Relaxed structures from a DFT study of these cases:
- the reaction benzaldehyde → C7H5O* + H* (by C-H scission) on bare Ru(0001)
- benzaldehyde adsorbed on bare Ru(0001)

They can include metastable forms and reference structures, such as a clean host or a free molecule. Learned potentials proposed many of the starting structures, and made any amorphous part.

A slab (C7H6ORu64), relaxed in r2SCAN+rVV10 with the first 32 atoms held:
78
Lattice="10.788 0 0 -5.394 9.3427 0 0 0 27.5" pbc="T T F"
Ru 0 1.557 6
Ru 2.697 1.557 6
Ru 5.394 1.557 6
Ru 8.091 1.557 6
Ru -1.348 3.893 6
Ru 1.348 3.893 6
Ru 4.045 3.893 6
Ru 6.743 3.893 6
Ru -2.697 6.228 6
Ru 0 6.228 6
Ru 2.697 6.228 6
Ru 5.394 6.228 6
Ru -4.045 8.564 6
Ru -1.348 8.564 6
Ru 1.348 8.564 6
Ru 4.045 8.564 6
Ru 1.348 0.779 8.126
Ru 4.045 0.779 8.126
Ru 6.743 0.779 8.126
Ru 9.44 0.779 8.126
Ru 0 3.114 8.126
Ru 2.697 3.114 8.126
Ru 5.394 3.114 8.126
Ru 8.091 3.114 8.126
Ru -1.348 5.45 8.126
Ru 1.348 5.45 8.126
Ru 4.045 5.45 8.126
Ru 6.743 5.45 8.126
Ru -2.697 7.786 8.126
Ru 0 7.786 8.126
Ru 2.697 7.786 8.126
Ru 5.394 7.786 8.126
Ru 2.684 1.564 10.224
Ru 5.415 1.571 10.231
Ru 1.339 3.901 10.244
Ru 4.053 3.897 10.233
Ru 6.744 3.903 10.247
Ru 2.693 6.226 10.249
Ru -1.348 8.562 10.245
Ru 4.046 8.564 10.246
Ru -0.003 1.558 10.254
Ru 8.094 1.557 10.251
Ru -1.352 3.894 10.263
Ru -2.694 6.239 10.293
Ru -0.006 6.234 10.268
Ru 5.391 6.224 10.257
Ru -4.053 8.569 10.26
Ru 1.349 8.568 10.26
Ru 1.355 0.718 12.331
Ru 4.068 0.771 12.265
Ru 6.787 0.753 12.293
Ru 9.432 0.776 12.3
Ru -0.056 3.125 12.291
Ru 2.629 3.11 12.297
Ru 8.113 3.105 12.296
Ru -1.339 5.428 12.308
Ru 4.045 5.442 12.348
Ru 1.306 5.476 12.311
Ru 6.768 5.453 12.301
Ru -2.737 7.817 12.345
Ru 0.024 7.775 12.294
Ru 2.687 7.808 12.3
Ru 5.362 7.776 12.293
Ru 5.437 3.12 12.397
O 2.317 0.055 14.17
C 3.543 0.619 14.342
C 3.712 2.056 14.4
C 2.579 2.952 14.425
C 2.791 4.37 14.41
C 5.049 2.628 14.517
C 5.229 4.037 14.526
C 4.101 4.954 14.479
H 1.939 5.002 14.672
H 1.626 2.56 14.764
H 4.262 0.006 14.887
H 5.843 1.985 14.883
H 6.179 4.431 14.875
H 4.205 5.917 14.968

A slab (C7H6ORu64), relaxed in r2SCAN+rVV10 with the first 32 atoms held:
78
Lattice="10.788 0 0 -5.394 9.3427 0 0 0 27.5" pbc="T T F"
Ru 0 1.557 6
Ru 2.697 1.557 6
Ru 5.394 1.557 6
Ru 8.091 1.557 6
Ru -1.348 3.893 6
Ru 1.348 3.893 6
Ru 4.045 3.893 6
Ru 6.743 3.893 6
Ru -2.697 6.228 6
Ru 0 6.228 6
Ru 2.697 6.228 6
Ru 5.394 6.228 6
Ru -4.045 8.564 6
Ru -1.348 8.564 6
Ru 1.348 8.564 6
Ru 4.045 8.564 6
Ru 1.348 0.779 8.126
Ru 4.045 0.779 8.126
Ru 6.743 0.779 8.126
Ru 9.44 0.779 8.126
Ru 0 3.114 8.126
Ru 2.697 3.114 8.126
Ru 5.394 3.114 8.126
Ru 8.091 3.114 8.126
Ru -1.348 5.45 8.126
Ru 1.348 5.45 8.126
Ru 4.045 5.45 8.126
Ru 6.743 5.45 8.126
Ru -2.697 7.786 8.126
Ru 0 7.786 8.126
Ru 2.697 7.786 8.126
Ru 5.394 7.786 8.126
Ru 1.344 3.893 10.246
Ru 6.746 3.885 10.246
Ru -2.7 6.22 10.233
Ru -0.006 6.231 10.248
Ru 5.39 6.206 10.232
Ru -4.038 8.571 10.225
Ru -1.34 8.568 10.244
Ru 4.04 8.565 10.246
Ru 0.003 1.562 10.26
Ru 2.694 1.559 10.253
Ru 5.391 1.56 10.262
Ru 8.093 1.551 10.294
Ru -1.355 3.898 10.257
Ru 4.039 3.891 10.252
Ru 2.695 6.227 10.26
Ru 1.352 8.567 10.268
Ru 1.287 0.803 12.333
Ru 4.075 0.821 12.291
Ru 6.711 0.779 12.309
Ru 9.478 0.8 12.342
Ru 0.002 3.147 12.293
Ru 2.691 3.123 12.301
Ru 5.37 3.099 12.295
Ru 8.073 3.092 12.302
Ru 1.367 5.449 12.298
Ru 3.993 5.425 12.293
Ru -2.674 7.846 12.293
Ru 0.037 7.809 12.311
Ru 2.672 7.771 12.294
Ru 5.37 7.772 12.269
Ru 6.718 5.409 12.392
Ru -1.364 5.453 12.352
O 0.265 0.306 14.182
C 5.525 8.307 14.348
C -1.649 7.04 14.408
C -4.112 7.429 14.397
C -2.763 7.947 14.419
C 7.606 5.115 14.529
C -1.818 5.617 14.484
C 6.486 5.988 14.515
H -0.672 7.451 14.672
H -2.614 8.963 14.77
H 7.458 4.097 14.878
H 5.527 5.632 14.878
H 4.634 7.995 14.897
H -1.043 5.029 14.965

A slab (C7H6ORu64), relaxed in r2SCAN+rVV10 with the first 32 atoms held:
78
Lattice="10.788 0 0 -5.394 9.3427 0 0 0 27.5" pbc="T T F"
Ru 0 1.557 6
Ru 2.697 1.557 6
Ru 5.394 1.557 6
Ru 8.091 1.557 6
Ru -1.348 3.893 6
Ru 1.348 3.893 6
Ru 4.045 3.893 6
Ru 6.743 3.893 6
Ru -2.697 6.228 6
Ru 0 6.228 6
Ru 2.697 6.228 6
Ru 5.394 6.228 6
Ru -4.045 8.564 6
Ru -1.348 8.564 6
Ru 1.348 8.564 6
Ru 4.045 8.564 6
Ru 1.348 0.779 8.126
Ru 4.045 0.779 8.126
Ru 6.743 0.779 8.126
Ru 9.44 0.779 8.126
Ru 0 3.114 8.126
Ru 2.697 3.114 8.126
Ru 5.394 3.114 8.126
Ru 8.091 3.114 8.126
Ru -1.348 5.45 8.126
Ru 1.348 5.45 8.126
Ru 4.045 5.45 8.126
Ru 6.743 5.45 8.126
Ru -2.697 7.786 8.126
Ru 0 7.786 8.126
Ru 2.697 7.786 8.126
Ru 5.394 7.786 8.126
Ru -0.001 1.545 10.246
Ru 2.692 1.56 10.246
Ru 5.39 1.559 10.247
Ru -1.357 3.899 10.227
Ru 1.359 3.901 10.24
Ru -1.354 8.563 10.239
Ru 8.093 1.556 10.261
Ru 4.049 3.892 10.264
Ru 6.743 3.895 10.252
Ru -2.698 6.226 10.261
Ru 0 6.226 10.254
Ru 2.696 6.231 10.26
Ru 5.388 6.23 10.273
Ru -4.043 8.568 10.261
Ru 1.342 8.566 10.259
Ru 4.044 8.562 10.256
Ru 9.402 0.737 12.308
Ru 4.061 0.774 12.292
Ru 6.701 0.752 12.294
Ru 0.028 3.114 12.291
Ru 2.738 3.139 12.311
Ru 5.364 3.106 12.292
Ru 4.037 5.444 12.305
Ru 1.378 5.494 12.31
Ru 6.708 5.471 12.318
Ru -2.691 7.805 12.289
Ru -0.004 7.823 12.294
Ru 2.688 7.789 12.298
Ru 5.388 7.774 12.296
Ru 1.347 0.76 12.353
Ru 8.049 3.09 12.358
Ru -1.347 5.489 12.357
C 1.102 2.355 14.31
O 1.148 1.061 14.41
C 9.38 2.416 14.36
C -0.136 3.105 14.4
C -0.129 4.555 14.374
H 2.04 2.932 14.499
C 8.153 3.144 14.514
C -2.599 4.576 14.467
C -1.353 5.292 14.511
H 9.389 1.352 14.62
H 0.803 5.06 14.646
H 7.284 5.117 14.75
H 7.28 2.646 14.919
H -1.33 6.288 14.937

A slab (C7H6ORu64), relaxed in r2SCAN+rVV10 with the first 32 atoms held:
78
Lattice="10.788 0 0 -5.394 9.3427 0 0 0 27.5" pbc="T T F"
Ru 0 1.557 6
Ru 2.697 1.557 6
Ru 5.394 1.557 6
Ru 8.091 1.557 6
Ru -1.348 3.893 6
Ru 1.348 3.893 6
Ru 4.045 3.893 6
Ru 6.743 3.893 6
Ru -2.697 6.228 6
Ru 0 6.228 6
Ru 2.697 6.228 6
Ru 5.394 6.228 6
Ru -4.045 8.564 6
Ru -1.348 8.564 6
Ru 1.348 8.564 6
Ru 4.045 8.564 6
Ru 1.348 0.779 8.126
Ru 4.045 0.779 8.126
Ru 6.743 0.779 8.126
Ru 9.44 0.779 8.126
Ru 0 3.114 8.126
Ru 2.697 3.114 8.126
Ru 5.394 3.114 8.126
Ru 8.091 3.114 8.126
Ru -1.348 5.45 8.126
Ru 1.348 5.45 8.126
Ru 4.045 5.45 8.126
Ru 6.743 5.45 8.126
Ru -2.697 7.786 8.126
Ru 0 7.786 8.126
Ru 2.697 7.786 8.126
Ru 5.394 7.786 8.126
Ru 2.708 1.561 10.24
Ru 5.398 1.562 10.239
Ru 4.04 3.898 10.25
Ru -2.698 6.228 10.236
Ru 2.694 6.235 10.237
Ru 5.394 6.24 10.245
Ru -1.351 8.561 10.238
Ru -0.007 1.56 10.254
Ru 8.09 1.564 10.262
Ru -1.355 3.898 10.262
Ru 1.353 3.901 10.252
Ru 6.736 3.903 10.259
Ru -0.007 6.233 10.252
Ru -4.053 8.578 10.271
Ru 1.339 8.572 10.254
Ru 4.041 8.565 10.259
Ru 1.331 0.828 12.315
Ru 6.787 0.811 12.298
Ru 9.419 0.777 12.298
Ru -0.035 3.139 12.276
Ru 2.638 3.104 12.333
Ru 8.068 3.125 12.3
Ru 5.424 3.151 12.287
Ru -1.354 5.445 12.324
Ru 1.387 5.445 12.277
Ru 6.72 5.441 12.288
Ru 4.045 5.468 12.297
Ru 2.722 7.781 12.294
Ru 5.342 7.77 12.297
Ru 4.075 0.812 12.372
Ru -2.758 7.787 12.386
Ru 0.04 7.752 12.371
O 2.137 2.045 14.15
C 3.399 1.618 14.339
C -1.021 6.775 14.441
C 3.701 0.22 14.454
C -2.403 7.18 14.508
C 0.022 7.756 14.548
C -2.746 8.558 14.472
C -0.315 9.143 14.484
H -0.776 5.75 14.723
H 5.838 0.53 14.76
H 4.083 2.339 14.795
H -3.723 8.87 14.824
H -3.13 6.454 14.855
H 0.994 7.464 14.926

A slab (C7H6ORu64), relaxed in r2SCAN+rVV10 with the first 32 atoms held:
78
Lattice="10.788 0 0 -5.394 9.3427 0 0 0 27.5" pbc="T T F"
Ru 0 1.557 6
Ru 2.697 1.557 6
Ru 5.394 1.557 6
Ru 8.091 1.557 6
Ru -1.348 3.893 6
Ru 1.348 3.893 6
Ru 4.045 3.893 6
Ru 6.743 3.893 6
Ru -2.697 6.228 6
Ru 0 6.228 6
Ru 2.697 6.228 6
Ru 5.394 6.228 6
Ru -4.045 8.564 6
Ru -1.348 8.564 6
Ru 1.348 8.564 6
Ru 4.045 8.564 6
Ru 1.348 0.779 8.126
Ru 4.045 0.779 8.126
Ru 6.743 0.779 8.126
Ru 9.44 0.779 8.126
Ru 0 3.114 8.126
Ru 2.697 3.114 8.126
Ru 5.394 3.114 8.126
Ru 8.091 3.114 8.126
Ru -1.348 5.45 8.126
Ru 1.348 5.45 8.126
Ru 4.045 5.45 8.126
Ru 6.743 5.45 8.126
Ru -2.697 7.786 8.126
Ru 0 7.786 8.126
Ru 2.697 7.786 8.126
Ru 5.394 7.786 8.126
Ru 2.69 1.562 10.247
Ru 8.082 1.561 10.234
Ru -1.339 3.888 10.243
Ru 6.735 3.897 10.245
Ru -4.05 8.565 10.249
Ru -1.352 8.565 10.24
Ru -0.006 1.555 10.257
Ru 5.392 1.55 10.263
Ru 1.345 3.89 10.25
Ru 4.043 3.894 10.258
Ru -2.692 6.227 10.26
Ru -0.008 6.225 10.254
Ru 2.688 6.233 10.257
Ru 5.392 6.234 10.258
Ru 1.346 8.572 10.254
Ru 4.042 8.566 10.253
Ru 1.409 0.743 12.315
Ru 4.065 0.791 12.288
Ru 6.728 0.759 12.3
Ru 5.352 3.127 12.283
Ru 2.72 3.161 12.299
Ru -1.34 5.476 12.295
Ru 1.358 5.484 12.293
Ru 4.043 5.459 12.299
Ru 6.708 5.483 12.286
Ru -2.692 7.755 12.283
Ru -0.005 7.787 12.294
Ru 2.685 7.752 12.29
Ru 5.389 7.757 12.291
Ru 9.392 0.733 12.386
Ru 0.008 3.141 12.436
Ru 8.018 3.17 12.385
O 1.764 0.889 14.364
C 1.287 2.102 14.405
C 9.835 1.073 14.49
C 8.421 1.182 14.472
C -0.141 2.287 14.472
C 7.791 2.493 14.472
C -0.742 3.587 14.492
C 8.592 3.674 14.491
H 1.958 2.93 14.689
H 7.833 0.342 14.829
H 6.769 2.558 14.831
H 10.305 0.184 14.893
H -0.18 4.425 14.892
H -2.645 4.592 14.854

A slab (C7H6ORu64), relaxed in r2SCAN+rVV10 with the first 32 atoms held:
78
Lattice="10.788 0 0 -5.394 9.3427 0 0 0 27.5" pbc="T T F"
Ru 0 1.557 6
Ru 2.697 1.557 6
Ru 5.394 1.557 6
Ru 8.091 1.557 6
Ru -1.348 3.893 6
Ru 1.348 3.893 6
Ru 4.045 3.893 6
Ru 6.743 3.893 6
Ru -2.697 6.228 6
Ru 0 6.228 6
Ru 2.697 6.228 6
Ru 5.394 6.228 6
Ru -4.045 8.564 6
Ru -1.348 8.564 6
Ru 1.348 8.564 6
Ru 4.045 8.564 6
Ru 1.348 0.779 8.126
Ru 4.045 0.779 8.126
Ru 6.743 0.779 8.126
Ru 9.44 0.779 8.126
Ru 0 3.114 8.126
Ru 2.697 3.114 8.126
Ru 5.394 3.114 8.126
Ru 8.091 3.114 8.126
Ru -1.348 5.45 8.126
Ru 1.348 5.45 8.126
Ru 4.045 5.45 8.126
Ru 6.743 5.45 8.126
Ru -2.697 7.786 8.126
Ru 0 7.786 8.126
Ru 2.697 7.786 8.126
Ru 5.394 7.786 8.126
Ru 2.691 1.553 10.246
Ru -1.352 3.899 10.25
Ru 1.345 3.898 10.241
Ru 6.744 3.88 10.229
Ru -0.003 6.237 10.235
Ru 5.397 6.232 10.246
Ru -4.055 8.565 10.242
Ru -1.35 8.564 10.238
Ru 4.038 8.57 10.234
Ru 0.002 1.563 10.258
Ru 5.387 1.557 10.253
Ru 8.084 1.565 10.265
Ru 4.044 3.895 10.25
Ru -2.699 6.226 10.256
Ru 2.702 6.227 10.261
Ru 1.343 8.567 10.259
Ru 1.331 0.815 12.337
Ru 4.076 0.809 12.283
Ru 6.726 0.779 12.297
Ru 9.409 0.809 12.285
Ru -0.002 3.11 12.284
Ru 2.699 3.111 12.314
Ru 5.373 3.087 12.283
Ru 8.081 3.087 12.294
Ru 1.367 5.45 12.305
Ru 4.038 5.463 12.315
Ru 0.021 7.801 12.289
Ru 2.703 7.793 12.293
Ru -1.302 5.446 12.395
Ru 6.737 5.413 12.362
Ru -2.681 7.769 12.378
Ru 5.32 7.802 12.352
H 2.693 4.679 13.397
C -4.369 8.399 13.969
O 1.184 0.267 14.372
C -3.484 7.302 14.394
C 7.679 4.858 14.513
C -1.679 5.086 14.537
C 6.771 5.947 14.475
C -1.174 6.417 14.534
C -2.079 7.552 14.513
H 7.319 3.888 14.844
H -1.045 4.286 14.903
H 5.764 5.825 14.859
H -0.154 6.581 14.865
H -1.731 8.515 14.868
